Relaxed point defects in GdNiAl (P-62m)

Each is one defect in a periodic cell, named by the atoms that it adds and removes. Nearby atoms may have rearranged, and its site needn't be the most stable one. Unless it was free, the lattice is the bulk crystal's, which may come from another functional.

One interstitial H atom (Al6Gd6HNi6, net moment 44 μB), relaxed in r2SCAN with the lattice free:
19
Lattice="3.4873 6.0402 -0.0001 3.4873 -6.0402 0.0001 0 -0.0001 -7.9036" pbc="T T T"
Gd 2.086 -3.489 -7.843
Gd 5.444 -2.424 -7.843
Gd 2.843 -0.048 -7.843
Ni 6.945 0.026 -7.843
H 3.457 2.04 -7.843
Ni 3.457 2.04 -5.975
Al 4.274 -4.625 -5.86
Al 5.333 0.039 -5.86
Al 4.252 4.665 -5.86
Ni 3.457 -1.987 -5.831
Gd 5.513 -2.517 -3.891
Ni 6.945 0.026 -3.892
Gd 2.888 0.058 -3.892
Gd 5.458 2.538 -3.892
Ni 3.457 -1.987 -1.952
Al 4.274 -4.624 -1.923
Al 5.333 0.039 -1.923
Al 4.252 4.665 -1.923
Ni 3.457 2.04 -1.808
